Relaxed crystal structures

MgCd3S4 (P-43m), relaxed in HSE06:
{"group": "P-43m", "cell": {"a": 5.826}, "sites": [["Mg", "1a", 0, 0, 0], ["Cd", "3c", 0, 0.5, 0.5], ["S", "4e", 0.2436, 0.2436, 0.2436]]}

MgCd3S4 (Pmn21), relaxed in HSE06:
{"group": "Pmn2_1", "cell": {"a": 8.257, "b": 7.149, "c": 6.701}, "sites": [["Mg", "2a", 0, 0.8323, 0], ["Cd", "2a", 0, 0.1638, 0.5], ["Cd", "4b", 0.2494, 0.3327, 0.0006], ["S", "2a", 0, 0.8306, 0.3661], ["S", "2a", 0, 0.1565, 0.8809], ["S", "4b", 0.2561, 0.3292, 0.3815]]}

MgTiN2 (R-3m), relaxed in HSE06:
{"group": "R-3m", "cell": {"a": 2.999, "c": 14.908}, "sites": [["Mg", "3a", 0, 0, 0], ["Ti", "3b", 0, 0, 0.5], ["N", "6c", 0, 0, 0.2426]]}

MgCd3Se4 (P-43m), relaxed in HSE06:
{"group": "P-43m", "cell": {"a": 6.092}, "sites": [["Mg", "1a", 0, 0, 0], ["Cd", "3c", 0, 0.5, 0.5], ["Se", "4e", 0.2448, 0.2448, 0.2448]]}
